Relaxed point defects in Ba2ZrS2Se2 (Pbam)

Each is one defect in a periodic cell, named by the atoms that it adds and removes. Nearby atoms may have rearranged, and its site needn't be the most stable one. Unless it was free, the lattice is the bulk crystal's, which may come from another functional.

One S vacancy (Ba16S15Se16Zr8, charge +2), loosely relaxed in r2SCAN:
55
Lattice="-7.7099 0 8.2628 -7.7099 0 -8.2628 0 -13.1876 0" pbc="T T T"
Ba -7.202 -8.627 -6.199
Ba -8.267 -4.344 -6.199
S -9.206 -0.539 -6.212
Se -4.852 -9.08 -4.158
Se -6.77 -2.346 -4.217
Se -8.508 -10.774 -4.141
Zr -11.542 -6.586 -4.137
Se -10.61 -4.1 -4.134
Zr -8.003 -0.106 -3.717
Ba -3.308 -10.899 -2.084
Ba -7.146 -8.73 -2.059
S -9.953 -7.219 -2.076
S -2.246 -7.223 -2.061
S -13.14 -5.987 -2.062
S -5.431 -5.979 -2.071
Ba -8.215 -4.416 -2.122
Ba -12.214 -2.303 -2.083
Ba -4.502 -2.304 -2.061
S -6.194 -12.679 -2.014
Ba -11.025 -10.91 -2.046
S -9.516 -0.61 -1.901
Se -10.539 -4.169 -0.051
Se -0.788 -10.772 0.007
Se -8.57 -10.682 -0.038
Se -12.561 -9.081 0.024
Se -4.753 -9.075 0.009
Zr -11.539 -6.616 -0.02
Zr -3.832 -6.586 0.004
Se -2.9 -4.101 -0.006
Zr -7.688 -13.178 0.148
Se -6.846 -2.492 0.05
Se -14.476 -2.352 0.078
S -6.073 -12.594 2.072
Ba -3.199 -10.981 2.063
Ba -10.847 -10.746 2.068
Ba -7.095 -8.779 2.063
S -9.973 -7.292 2.062
S -2.233 -7.146 2.062
S -5.424 -6.019 2.067
S -13.118 -5.91 2.064
Ba -8.203 -4.545 2.064
Ba -12 -2.451 2.063
Ba -4.37 -2.198 2.061
S -9.399 -0.469 2.067
Zr -7.674 -13.171 4.015
Se -4.748 -9.077 4.12
Zr -11.542 -6.615 4.15
Se -6.852 -2.493 4.076
Se -8.57 -10.678 4.167
Se -10.537 -4.171 4.177
S -9.524 -0.605 6.034
S -6.198 -12.682 6.153
Ba -7.143 -8.729 6.182
Ba -8.211 -4.421 6.249
Zr -8.031 -0.116 7.873

One Se vacancy (Ba16S16Se15Zr8, charge +2), loosely relaxed in r2SCAN:
55
Lattice="-7.7099 0 8.2628 -7.7099 0 -8.2628 0 -13.1876 0" pbc="T T T"
S -6.095 -12.538 -6.212
Ba -7.231 -8.807 -6.196
Ba -8.272 -4.378 -6.201
S -9.307 -0.573 -6.21
Se -4.794 -9.107 -4.222
Se -8.658 -10.696 -4.139
Zr -3.86 -6.619 -4.119
Se -10.662 -4.147 -4.094
Se -6.77 -2.48 -4.14
Zr -7.695 -0.001 -4.13
S -6.108 -12.58 -2.056
Ba -10.967 -11.052 -2.08
Ba -3.309 -10.987 -2.053
Ba -7.147 -8.827 -2.063
S -2.254 -7.195 -2.108
S -5.459 -6.061 -2.096
Ba -8.208 -4.418 -2.1
Ba -4.391 -2.186 -2.073
Ba -12.124 -2.115 -2.106
S -9.31 -0.564 -2.096
S -10.004 -7.206 -1.945
S -13.194 -6.14 -1.923
Zr -7.68 -13.181 0.003
Se -8.703 -10.694 -0.003
Se -0.879 -10.681 -0.002
Se -4.78 -9.083 -0.002
Zr -3.869 -6.605 -0.001
Zr -11.46 -6.275 -0.002
Se -2.941 -4.135 -0.006
Se -10.55 -3.941 -0.005
Se -14.456 -2.484 -0.006
Se -6.787 -2.485 -0.005
Zr -0.018 -0.032 0.004
S -10.007 -7.208 1.932
S -13.192 -6.125 1.933
Ba -3.313 -10.992 2.05
S -6.108 -12.588 2.054
Ba -10.969 -11.061 2.07
Ba -7.15 -8.821 2.056
S -2.253 -7.193 2.103
S -5.457 -6.062 2.091
Ba -8.205 -4.42 2.091
Ba -4.396 -2.192 2.064
Ba -12.125 -2.118 2.091
S -9.309 -0.567 2.081
Se -8.658 -10.698 4.126
Zr -3.848 -6.623 4.117
Se -10.655 -4.148 4.09
Se -6.777 -2.481 4.136
Zr -7.693 -0.001 4.137
Se -4.795 -9.107 4.207
S -6.094 -12.543 6.206
Ba -7.235 -8.812 6.177
Ba -8.264 -4.393 6.201
S -9.304 -0.572 6.204

One Se vacancy (Ba16S16Se15Zr8, charge +1, atomic moments summing to 0.3 μB), relaxed in r2SCAN:
55
Lattice="-7.7099 0 8.2628 -7.7099 0 -8.2628 0 -13.1876 0" pbc="T T T"
Zr -7.716 -0.006 -8.25
S -6.096 -12.526 -6.212
Ba -7.118 -8.877 -6.249
Ba -8.25 -4.406 -6.198
S -9.308 -0.582 -6.204
Se -4.79 -9.097 -4.16
Zr -7.726 -13.16 -4.111
Se -8.662 -10.667 -4.134
Zr -11.534 -6.632 -4.146
Zr -3.826 -6.629 -4.081
Se -10.651 -4.142 -4.103
Se -6.79 -2.464 -4.14
S -6.108 -12.609 -2.062
Ba -3.315 -11.015 -2.085
Ba -7.145 -8.781 -2.085
S -2.22 -7.204 -2.098
S -5.439 -6.031 -2.072
Ba -8.242 -4.428 -2.08
Ba -4.407 -2.216 -2.073
Ba -12.119 -2.121 -2.092
S -9.339 -0.521 -2.076
Ba -10.988 -10.906 -2.031
S -10.006 -7.246 -1.995
S -13.197 -6.121 -2.001
Zr -7.698 -13.173 0.014
Se -8.618 -10.668 -0.007
Se -0.954 -10.707 -0.009
Se -4.773 -9.088 -0.007
Zr -3.846 -6.616 0.022
Zr -11.555 -6.448 0.011
Se -10.625 -4.052 -0.011
Se -2.914 -4.136 -0.007
Se -14.465 -2.478 -0.006
Se -6.809 -2.49 -0.006
Ba -10.983 -10.903 2.022
S -10.008 -7.25 1.98
S -13.202 -6.125 1.99
S -6.106 -12.611 2.057
Ba -3.315 -11.015 2.075
Ba -7.146 -8.781 2.069
S -2.223 -7.204 2.09
S -5.44 -6.031 2.071
Ba -8.245 -4.433 2.064
Ba -4.407 -2.217 2.055
Ba -12.115 -2.116 2.072
S -9.338 -0.515 2.066
Zr -7.723 -13.163 4.139
Se -8.656 -10.67 4.125
Se -4.793 -9.1 4.147
Se -10.651 -4.139 4.088
Se -6.793 -2.469 4.122
S -6.095 -12.536 6.201
Ba -7.122 -8.863 6.232
Ba -8.25 -4.406 6.188
S -9.308 -0.583 6.193

One Zr vacancy (Ba16S16Se16Zr7, charge -4), relaxed in r2SCAN:
55
Lattice="-7.7099 0 8.2628 -7.7099 0 -8.2628 0 -13.1876 0" pbc="T T T"
Ba -7.169 -8.877 -6.211
Ba -8.259 -4.297 -6.208
S -5.813 -12.566 -5.464
S -9.601 -0.636 -5.475
Se -8.606 -10.63 -4.055
Se -4.737 -9.071 -4.106
Zr -3.854 -6.596 -4.131
Se -10.686 -4.118 -4.098
Se -6.806 -2.569 -4.048
Zr -7.711 -0.008 -4.014
Ba -3.219 -11.099 -2.095
Ba -10.974 -11.018 -2.078
S -9.942 -7.169 -2.057
S -2.219 -7.112 -2.072
S -13.199 -6.088 -2.071
S -5.476 -6.027 -2.056
Ba -4.438 -2.158 -2.082
Ba -12.201 -2.08 -2.098
Ba -7.097 -8.792 -2.036
Ba -8.319 -4.404 -2.035
S -6.072 -12.596 -1.887
S -9.346 -0.589 -1.894
Se -8.628 -10.637 0.004
Se -0.977 -10.617 0.005
Se -12.458 -9.108 0.006
Se -4.712 -9.08 0.004
Zr -11.604 -6.585 0.002
Zr -3.813 -6.604 -0.002
Se -10.705 -4.109 -0.002
Se -2.959 -4.081 -0.004
Se -14.44 -2.573 -0.002
Se -6.791 -2.552 -0.002
Zr -7.709 -0.001 0.001
S -6.073 -12.601 1.895
S -9.346 -0.593 1.889
Ba -7.1 -8.786 2.037
Ba -8.32 -4.396 2.039
Ba -3.218 -11.109 2.1
Ba -10.979 -11.032 2.084
S -9.941 -7.162 2.057
S -2.219 -7.104 2.072
S -13.199 -6.077 2.074
S -5.476 -6.023 2.059
Ba -4.444 -2.171 2.08
Ba -12.199 -2.09 2.097
Zr -7.706 -13.184 4.017
Se -8.611 -10.623 4.05
Se -4.731 -9.07 4.1
Zr -3.854 -6.594 4.132
Se -10.683 -4.121 4.108
Se -6.81 -2.561 4.056
S -5.818 -12.552 5.478
S -9.605 -0.621 5.467
Ba -7.16 -8.894 6.209
Ba -8.249 -4.312 6.212

One interstitial S atom (Ba16S17Se16Zr8, charge -2), loosely relaxed in r2SCAN:
57
Lattice="-7.7099 0 8.2628 -7.7099 0 -8.2628 0 -13.1876 0" pbc="T T T"
S -6.217 -12.519 -6.407
S -9.404 -0.587 -6.277
Ba -7.099 -8.819 -6.243
Ba -8.302 -4.379 -6.226
Zr -7.493 -13.132 -4.338
Se -4.797 -8.986 -4.154
Se -6.779 -2.54 -4.217
Se -8.579 -10.664 -4.119
Zr -11.329 -6.65 -4.096
Se -10.678 -4.106 -4.147
S -5.563 -12.556 -2.953
S -9.232 -0.679 -2.496
Ba -11.057 -11.151 -2.172
Ba -3.183 -10.836 -2.103
Ba -7.137 -8.803 -2.063
S -2.193 -7.203 -2.121
S -9.85 -7.128 -2.14
Ba -8.251 -4.293 -2.082
Ba -12.116 -2.107 -2.099
Ba -4.453 -2.121 -2.099
S -13.179 -6.041 -1.994
S -5.506 -5.996 -2
Se -8.408 -10.947 -0.002
Se -0.924 -10.643 0.001
Se -12.291 -9.086 0.007
Se -4.769 -9.051 0.008
Zr -11.739 -6.5 0.026
Zr -4.076 -6.485 0.026
Se -10.623 -4.088 -0.024
Se -2.971 -4.086 -0.018
Se -14.515 -2.513 -0.017
Se -6.884 -2.2 -0.01
Zr -8.743 -0.291 -0.01
S -11.192 -0.132 -0.006
Zr -0.185 -0.068 -0.001
Ba -7.171 -8.763 2.042
S -13.214 -6.007 1.978
S -5.539 -5.962 1.98
Ba -3.201 -10.885 2.087
S -2.223 -7.17 2.096
S -9.886 -7.09 2.125
Ba -8.285 -4.256 2.071
Ba -4.466 -2.161 2.094
Ba -12.122 -2.136 2.061
Ba -11.06 -11.171 2.172
S -9.229 -0.694 2.477
S -5.537 -12.604 2.984
Se -8.562 -10.67 4.09
Se -4.797 -8.988 4.11
Zr -11.339 -6.645 4.149
Se -10.683 -4.103 4.16
Se -6.794 -2.558 4.222
Zr -7.499 -13.147 4.338
Ba -7.07 -8.85 6.228
Ba -8.275 -4.429 6.221
S -9.404 -0.557 6.261
S -6.221 -12.507 6.406

One interstitial S atom (Ba16S17Se16Zr8, charge -1, atomic moments summing to 0.7 μB), loosely relaxed in r2SCAN:
57
Lattice="-7.7099 0 8.2628 -7.7099 0 -8.2628 0 -13.1876 0" pbc="T T T"
S -6.11 -12.616 -6.297
S -9.379 -0.664 -6.305
Ba -7.219 -8.651 -6.227
Ba -8.407 -4.178 -6.224
Zr -7.478 -13.066 -4.233
Se -8.616 -10.642 -4.211
Se -4.764 -9.032 -4.249
Se -10.691 -4.134 -4.07
Se -6.754 -2.463 -4.139
Zr -11.314 -6.687 -3.861
Zr -3.643 -6.675 -3.901
S -9.361 -0.586 -2.591
S -6.022 -12.478 -2.316
S -9.722 -7.291 -2.156
S -2.07 -7.318 -2.168
Ba -10.96 -10.956 -2.088
Ba -3.221 -10.831 -2.084
Ba -7.01 -8.963 -2.094
S -5.417 -6.124 -2.061
Ba -8.147 -4.471 -2.112
Ba -12.122 -2.081 -2.119
Ba -4.375 -2.021 -2.102
S -13.108 -6.119 -2.039
Zr -8.402 -0.22 -0.286
Se -10.627 -4.141 -0.149
Se -2.989 -4.08 -0.101
Se -14.527 -2.483 -0.097
Se -6.84 -2.327 -0.099
Se -8.436 -10.834 0.046
Se -0.9 -10.65 0.037
Zr -0.152 -0.04 0.05
Se -12.387 -9.054 0.072
Se -4.733 -9.035 0.081
S -10.886 -0.234 0.082
Zr -11.75 -6.492 0.229
Zr -4.06 -6.476 0.217
S -13.361 -5.859 1.922
S -5.696 -5.852 1.882
Ba -8.405 -4.209 2.039
Ba -12.177 -2.33 1.996
Ba -10.995 -11.097 2.074
Ba -3.258 -11.038 2.066
Ba -7.211 -8.67 2.055
S -9.986 -7.055 2.091
S -2.301 -7.035 2.082
Ba -4.528 -2.277 2.096
S -9.204 -0.776 2.183
S -5.749 -12.66 2.681
Se -4.752 -9.021 4.046
Se -8.607 -10.678 4.073
Se -10.688 -4.126 4.214
Se -6.916 -2.487 4.215
Zr -7.467 -13.056 4.347
Ba -7.005 -8.941 6.2
Ba -8.209 -4.544 6.214
S -6.105 -12.466 6.349
S -9.364 -0.452 6.26

One interstitial Se atom (Ba16S16Se17Zr8, charge -2), loosely relaxed in r2SCAN:
57
Lattice="-7.7099 0 8.2628 -7.7099 0 -8.2628 0 -13.1876 0" pbc="T T T"
S -6.218 -12.51 -6.359
S -9.404 -0.586 -6.293
Ba -7.096 -8.808 -6.241
Ba -8.298 -4.363 -6.234
Zr -7.492 -13.114 -4.296
Se -10.669 -4.123 -4.162
Se -6.782 -2.526 -4.194
Se -8.587 -10.647 -4.134
Se -4.793 -8.99 -4.147
Zr -11.31 -6.666 -4.104
S -5.665 -12.533 -2.793
S -9.252 -0.662 -2.485
Ba -11.034 -11.09 -2.175
S -9.841 -7.151 -2.153
Ba -3.19 -10.859 -2.099
Ba -7.116 -8.825 -2.06
S -2.176 -7.204 -2.121
Ba -8.242 -4.324 -2.088
Ba -12.126 -2.176 -2.117
Ba -4.445 -2.111 -2.09
S -13.173 -6.026 -1.998
S -5.496 -6.003 -1.999
Se -8.416 -10.924 0.001
Se -0.917 -10.64 0.003
Se -12.299 -9.079 0.011
Se -4.743 -9.051 0.011
Zr -11.755 -6.499 0.03
Zr -4.077 -6.484 0.03
Se -10.607 -4.113 -0.025
Se -2.971 -4.086 -0.02
Se -14.511 -2.504 -0.018
Se -6.878 -2.242 -0.012
Zr -8.674 -0.287 -0.01
Se -11.255 -0.122 -0.005
Zr -0.168 -0.053 -0.003
Ba -7.154 -8.778 2.04
S -13.215 -5.987 1.98
S -5.537 -5.963 1.977
Ba -3.208 -10.913 2.083
S -2.209 -7.163 2.095
S -9.882 -7.108 2.131
Ba -8.282 -4.277 2.078
Ba -12.134 -2.204 2.08
Ba -4.46 -2.157 2.085
Ba -11.039 -11.117 2.181
S -9.249 -0.683 2.466
S -5.649 -12.584 2.81
Se -8.572 -10.649 4.105
Se -4.792 -8.994 4.101
Zr -11.317 -6.661 4.16
Se -10.675 -4.116 4.178
Se -6.797 -2.542 4.203
Zr -7.501 -13.127 4.296
Ba -7.063 -8.845 6.229
Ba -8.267 -4.421 6.228
S -9.404 -0.552 6.271
S -6.219 -12.496 6.355

One interstitial Se atom (Ba16S16Se17Zr8, charge -1, atomic moments summing to 0.7 μB), loosely relaxed in r2SCAN:
57
Lattice="-7.7099 0 8.2628 -7.7099 0 -8.2628 0 -13.1876 0" pbc="T T T"
S -6.101 -12.574 -6.265
S -9.36 -0.575 -6.271
Ba -7.157 -8.745 -6.241
Ba -8.355 -4.305 -6.22
Zr -7.543 -13.105 -4.273
Se -8.583 -10.636 -4.169
Se -4.773 -9.061 -4.185
Se -6.758 -2.49 -4.18
Se -10.685 -4.118 -4.138
Zr -11.362 -6.652 -3.927
S -9.389 -0.663 -2.635
S -6.176 -12.601 -2.184
Ba -11.014 -11.003 -2.158
S -9.787 -7.216 -2.171
Ba -3.3 -10.962 -2.071
Ba -7.073 -8.835 -2.087
S -2.115 -7.234 -2.128
S -5.424 -6.047 -2.05
Ba -8.198 -4.41 -2.125
Ba -12.169 -2.193 -2.111
Ba -4.414 -2.119 -2.097
S -13.129 -6.035 -2.027
Zr -8.275 -0.181 -0.41
Se -10.607 -4.148 -0.094
Se -6.825 -2.364 -0.064
Se -8.464 -10.778 -0.021
Se -0.912 -10.655 -0.026
Se -12.389 -9.057 0
Se -4.75 -9.043 0.023
Se -2.98 -4.08 -0.041
Se -14.531 -2.497 -0.025
Zr -0.124 -0.034 0.033
Se -10.903 -0.207 0.064
Zr -11.739 -6.506 0.188
Zr -4.047 -6.494 0.194
S -5.633 -5.927 1.947
Ba -7.191 -8.746 2.049
S -13.313 -5.932 1.954
Ba -8.341 -4.279 2.043
Ba -12.145 -2.308 2.033
Ba -10.936 -10.987 2.055
Ba -3.211 -10.903 2.073
S -9.976 -7.113 2.104
S -2.283 -7.113 2.079
Ba -4.475 -2.158 2.101
S -9.102 -0.693 2.124
S -5.657 -12.559 2.806
Se -8.625 -10.677 4.141
Se -4.796 -8.995 4.08
Se -10.667 -4.137 4.178
Se -6.894 -2.486 4.17
Zr -7.471 -13.066 4.329
Zr -11.368 -6.676 4.334
Ba -7.066 -8.832 6.197
Ba -8.244 -4.45 6.216
S -9.376 -0.527 6.286
S -6.121 -12.535 6.377

One interstitial Ba atom (Ba17S16Se16Zr8, charge +2), loosely relaxed in r2SCAN:
57
Lattice="-7.7099 0 8.2628 -7.7099 0 -8.2628 0 -13.1876 0" pbc="T T T"
Ba -7.206 -8.65 -6.232
Ba -8.254 -4.327 -6.224
S -5.394 -12.526 -5.22
Se -8.438 -10.709 -4.276
Zr -11.393 -6.639 -4.182
Se -10.65 -4.132 -4.173
Se -6.998 -2.401 -4.156
Se -4.874 -8.954 -4.131
Zr -7.348 -13.035 -3.721
Ba -3.399 -11.07 -2.208
Ba -10.697 -10.575 -2.217
Ba -12.071 -2.193 -2.242
S -2.145 -0.784 -2.155
S -9.977 -7.227 -2.117
S -2.215 -7.147 -2.101
Ba -8.336 -4.5 -2.1
S -9.404 -0.378 -2.051
Ba -7.093 -8.694 -2.029
S -13.214 -5.947 -1.985
S -5.456 -5.938 -1.993
Ba -4.694 -2.5 -2.016
S -6.044 -12.674 -1.723
Ba -13.283 -12.187 -0.007
Se -0.834 -11.153 0.003
Se -8.517 -10.619 0.002
Se -12.538 -9.102 0.003
Se -4.635 -9.081 0.009
Zr -3.966 -6.524 0.004
Zr -11.762 -6.437 0.01
Se -10.691 -4.062 -0.006
Se -2.847 -4.111 -0.011
Se -7.104 -2.557 -0.009
Se -14.501 -2.043 -0.008
Zr -1.183 -0.551 -0.009
Zr -7.988 -0.056 -0.002
S -6.047 -12.688 1.719
Ba -7.102 -8.687 2.028
S -13.223 -5.937 1.988
S -5.462 -5.936 1.984
Ba -4.7 -2.515 2.003
S -9.405 -0.388 2.044
S -9.988 -7.22 2.103
S -2.214 -7.132 2.091
Ba -8.341 -4.49 2.09
S -2.148 -0.804 2.133
Ba -3.408 -11.097 2.218
Ba -10.701 -10.59 2.219
Ba -12.079 -2.201 2.232
Zr -7.352 -13.039 3.718
Se -4.873 -8.951 4.123
Zr -11.402 -6.636 4.19
Se -10.645 -4.132 4.17
Se -6.995 -2.404 4.156
Se -8.438 -10.71 4.271
S -5.386 -12.518 5.203
Ba -7.2 -8.652 6.228
Ba -8.242 -4.344 6.221

One interstitial Ba atom (Ba17S16Se16Zr8, charge +1, atomic moments summing to 0.6 μB), loosely relaxed in r2SCAN:
57
Lattice="-7.7099 0 8.2628 -7.7099 0 -8.2628 0 -13.1876 0" pbc="T T T"
Ba -7.239 -8.658 -6.246
Ba -8.263 -4.313 -6.216
S -9.629 -0.709 -5.965
S -5.432 -12.567 -5.23
Se -8.469 -10.69 -4.234
Se -4.877 -8.96 -4.159
Zr -11.407 -6.634 -4.157
Se -10.649 -4.128 -4.154
Se -6.919 -2.471 -4.11
Zr -7.431 -13.09 -3.803
Ba -3.401 -11.051 -2.207
Ba -10.749 -10.649 -2.166
Ba -12.086 -2.211 -2.202
S -9.972 -7.231 -2.107
S -2.227 -7.143 -2.101
Ba -8.307 -4.481 -2.078
Ba -7.097 -8.709 -2.031
S -13.202 -5.957 -1.998
S -5.455 -5.941 -2.003
Ba -4.553 -2.329 -2.05
S -9.399 -0.437 -2.035
S -6.09 -12.652 -1.788
Ba -13.545 -12.231 0.004
Se -0.987 -10.993 0.001
Se -8.529 -10.631 0.003
Se -12.557 -9.122 0.004
Se -4.658 -9.061 0.008
Zr -11.753 -6.479 0.011
Zr -3.984 -6.505 0.008
Se -10.675 -4.096 -0.009
Se -2.868 -4.066 -0.015
Se -6.963 -2.546 -0.012
Se -14.506 -2.175 -0.01
Zr -1.154 -0.518 -0.015
Zr -7.949 -0.072 0.001
S -6.1 -12.674 1.794
Ba -7.106 -8.693 2.026
S -13.215 -5.938 1.99
S -5.464 -5.927 1.995
Ba -4.568 -2.354 2.034
S -9.404 -0.452 2.026
S -9.986 -7.221 2.092
S -2.231 -7.115 2.093
Ba -8.319 -4.463 2.071
Ba -3.412 -11.088 2.209
Ba -10.754 -10.666 2.165
Ba -12.098 -2.231 2.192
Zr -7.445 -13.097 3.814
Se -4.871 -8.964 4.138
Se -6.917 -2.476 4.117
Se -8.47 -10.684 4.221
Zr -11.409 -6.631 4.176
Se -10.644 -4.127 4.158
S -5.442 -12.549 5.233
S -9.616 -0.68 5.926
Ba -7.222 -8.67 6.234
Ba -8.243 -4.347 6.212

One interstitial Zr atom (Ba16S16Se16Zr9, charge +4), loosely relaxed in r2SCAN:
57
Lattice="-7.7099 0 8.2628 -7.7099 0 -8.2628 0 -13.1876 0" pbc="T T T"
S -5.97 -12.693 -6.371
Ba -8.273 -4.418 -6.176
S -9.398 -0.656 -6.184
Ba -7.212 -8.46 -6.1
Se -8.428 -10.754 -4.279
Se -4.796 -9.068 -4.18
Se -6.795 -2.433 -4.174
Zr -11.519 -6.595 -4.139
Se -10.597 -4.129 -4.108
Zr -7.766 -0.056 -3.803
Ba -10.717 -10.769 -2.175
Ba -3.291 -10.952 -2.102
Ba -7.076 -8.758 -2.055
S -2.276 -7.187 -2.095
S -5.425 -5.996 -2.076
Ba -8.185 -4.481 -2.106
Ba -12.077 -2.276 -2.072
Ba -4.444 -2.319 -2.065
S -6.06 -12.644 -2.034
S -9.954 -7.256 -2.03
S -13.099 -5.934 -2.01
S -9.361 -0.512 -2.009
Zr -7.608 -13.18 0.002
Zr -13.787 -11.291 -0.005
Se -0.794 -10.756 -0.002
Se -8.508 -10.688 0
Se -12.542 -9.103 -0.004
Se -4.696 -9.091 0.001
Zr -3.879 -6.557 -0.003
Zr -11.474 -6.427 -0.003
Se -10.495 -4.079 -0.009
Se -2.871 -4.126 -0.009
Se -14.462 -2.623 -0.009
Se -6.852 -2.496 -0.008
Zr -0.425 -0.505 -0.006
S -6.062 -12.656 2.034
Ba -7.079 -8.749 2.043
S -9.96 -7.256 2.018
S -13.1 -5.922 2.006
S -9.363 -0.519 2.002
Ba -3.297 -10.973 2.095
S -2.274 -7.174 2.085
S -5.424 -5.994 2.07
Ba -8.184 -4.477 2.094
Ba -12.081 -2.296 2.062
Ba -4.45 -2.327 2.053
Ba -10.723 -10.778 2.166
Zr -7.774 -0.062 3.807
Zr -11.524 -6.593 4.133
Se -10.589 -4.132 4.105
Se -4.793 -9.069 4.162
Se -6.798 -2.441 4.172
Se -8.429 -10.754 4.26
Ba -7.21 -8.471 6.083
Ba -8.265 -4.438 6.171
S -9.399 -0.645 6.167
S -5.975 -12.683 6.353

One interstitial Zr atom (Ba16S16Se16Zr9, charge +3, atomic moments summing to 0.6 μB), loosely relaxed in r2SCAN:
57
Lattice="-7.7099 0 8.2628 -7.7099 0 -8.2628 0 -13.1876 0" pbc="T T T"
Ba -7.193 -8.582 -6.157
Ba -8.232 -4.368 -6.208
S -5.625 -12.542 -5.988
S -9.549 -0.664 -6.021
Se -8.422 -10.73 -4.268
Se -4.812 -9.029 -4.158
Zr -11.417 -6.634 -4.156
Se -6.822 -2.442 -4.176
Se -10.599 -4.139 -4.106
Zr -7.69 -0.009 -3.821
S -13.314 -12.51 -2.233
Ba -10.697 -10.696 -2.16
Ba -3.299 -10.937 -2.147
Ba -7.076 -8.733 -2.06
S -2.23 -7.175 -2.117
Ba -8.22 -4.478 -2.09
Ba -4.488 -2.358 -2.078
Ba -12.052 -2.191 -2.097
S -6.027 -12.643 -2.011
S -9.967 -7.263 -2.04
S -13.145 -5.995 -1.975
S -5.421 -5.966 -2.035
S -9.304 -0.488 -2.019
Zr -7.631 -13.177 -0.029
Zr -13.817 -11.804 0.019
Se -0.824 -10.914 0.007
Se -8.453 -10.664 0.008
Se -12.668 -9.371 0.01
Se -4.665 -9.054 0.009
Zr -11.607 -6.461 -0.007
Zr -3.937 -6.5 -0.015
Se -10.578 -4.118 -0.013
Se -2.832 -4.082 -0.012
Se -6.878 -2.511 -0.015
Se -14.486 -2.29 -0.013
Zr -0.874 -0.477 -0.007
S -6.033 -12.669 1.99
S -9.967 -7.263 2.033
S -13.138 -5.972 1.982
S -5.416 -5.954 2.029
S -9.322 -0.512 1.978
Ba -7.081 -8.711 2.057
S -2.227 -7.148 2.105
Ba -8.223 -4.459 2.079
Ba -4.502 -2.381 2.064
Ba -12.07 -2.234 2.086
Ba -3.318 -10.974 2.153
Ba -10.709 -10.722 2.163
Zr -7.715 -0.03 3.766
Se -4.807 -9.028 4.143
Zr -11.419 -6.636 4.127
Se -10.589 -4.143 4.111
Se -8.409 -10.75 4.246
Se -6.823 -2.44 4.185
S -9.553 -0.64 6.01
Ba -7.184 -8.611 6.149
Ba -8.218 -4.4 6.206

S in place of one Ba atom (Ba15S17Se16Zr8, charge -2), loosely relaxed in r2SCAN:
56
Lattice="-7.7099 0 8.2628 -7.7099 0 -8.2628 0 -13.1876 0" pbc="T T T"
Zr -7.89 -0.104 -7.9
Ba -8.336 -4.66 -6.272
S -6.107 -12.802 -6.149
S -9.515 -0.529 -6.149
S -5.931 -8.348 -5.067
Se -8.547 -10.773 -4.172
Se -10.673 -4.109 -4.221
Se -6.902 -2.558 -4.231
Zr -7.653 -13.17 -3.901
Se -4.242 -8.995 -3.799
S -5.992 -12.656 -2.16
Ba -7.125 -8.774 -2.236
S -9.915 -7.172 -2.243
S -13.225 -5.946 -2.176
Ba -8.225 -4.458 -2.159
Ba -10.949 -10.947 -2.135
S -5.426 -6.004 -2.135
Ba -4.482 -2.317 -2.148
Ba -12.16 -2.237 -2.121
S -9.349 -0.575 -2.019
Ba -3.205 -11.228 -1.821
S -2.01 -7.184 -1.605
Zr -11.555 -6.565 -0.395
Se -10.529 -4.065 -0.156
Se -12.365 -9.005 -0.069
Zr -3.849 -6.634 -0.14
Se -8.678 -10.7 -0.01
Se -4.896 -9.113 -0.022
Se -3.025 -4.08 0.041
Se -14.578 -2.52 -0.039
Se -6.828 -2.445 -0.033
Se -0.762 -10.797 0.133
Zr -7.912 -0.024 0.25
S -13.117 -5.593 1.577
S -10.018 -7.139 1.923
S -5.607 -6.03 2.049
Ba -8.306 -4.397 2.008
Ba -12.209 -2.354 1.975
Ba -4.498 -2.133 2.05
S -9.489 -0.588 2.023
S -6.176 -12.557 2.085
Ba -11.225 -10.963 2.074
Ba -3.194 -10.697 2.104
Ba -7.243 -8.843 2.092
S -2.381 -7.297 2.083
Zr -11.873 -6.493 3.483
Zr -3.952 -6.589 3.876
Se -10.689 -4.193 4.068
Se -6.879 -2.48 4.096
Se -8.767 -10.717 4.204
Se -4.903 -9.064 4.168
Zr -7.62 -13.122 4.335
S -5.952 -12.602 6.012
Ba -8.364 -4.397 6.198
S -9.312 -0.673 6.235
Ba -7.142 -8.83 6.393

S in place of one Zr atom (Ba16S17Se16Zr7, charge -4), relaxed in r2SCAN:
56
Lattice="-7.7099 0 8.2628 -7.7099 0 -8.2628 0 -13.1876 0" pbc="T T T"
Ba -7.156 -8.896 -6.215
Ba -8.277 -4.261 -6.189
S -5.742 -12.531 -5.284
S -9.734 -0.686 -5.212
Se -8.597 -10.626 -4.063
Se -4.718 -9.08 -4.111
Zr -11.56 -6.597 -4.134
Se -10.706 -4.118 -4.074
Se -6.806 -2.575 -4.032
Zr -7.713 -0.012 -3.951
Ba -3.197 -11.163 -2.114
Ba -10.951 -11.002 -2.083
S -2.188 -7.133 -2.072
S -13.222 -6.113 -2.069
Ba -4.44 -2.158 -2.07
Ba -12.206 -1.97 -2.123
Ba -7.061 -8.82 -2.025
S -9.94 -7.165 -2.04
S -5.469 -6.039 -2.04
Ba -8.342 -4.389 -2.018
S -6.062 -12.588 -1.868
S -9.344 -0.576 -1.851
Zr -7.696 -13.181 -0.01
Se -0.898 -10.784 0.002
Se -8.618 -10.629 0.008
Se -12.449 -9.118 0.014
Se -4.639 -9.116 0.015
Zr -11.601 -6.586 0.004
Zr -3.807 -6.607 -0.006
Se -10.786 -4.069 -0.01
Se -2.941 -4.079 -0.01
Se -6.792 -2.556 -0.006
Se -14.521 -2.412 0
S -0.089 -0.054 -0.029
S -9.333 -0.604 1.828
S -6.067 -12.614 1.863
Ba -7.074 -8.784 2.019
S -9.939 -7.142 2.04
S -5.468 -6.015 2.043
Ba -8.353 -4.358 2.024
Ba -3.205 -11.213 2.113
Ba -10.966 -11.055 2.085
S -2.187 -7.091 2.072
S -13.222 -6.072 2.072
Ba -4.461 -2.199 2.082
Ba -12.195 -2.016 2.141
Zr -7.707 -13.167 3.939
Se -8.601 -10.601 4.032
Se -4.704 -9.074 4.073
Zr -11.561 -6.6 4.132
Se -10.685 -4.124 4.119
Se -6.832 -2.551 4.075
S -9.776 -0.63 5.141
S -5.719 -12.485 5.257
Ba -7.124 -8.951 6.199
Ba -8.243 -4.329 6.218
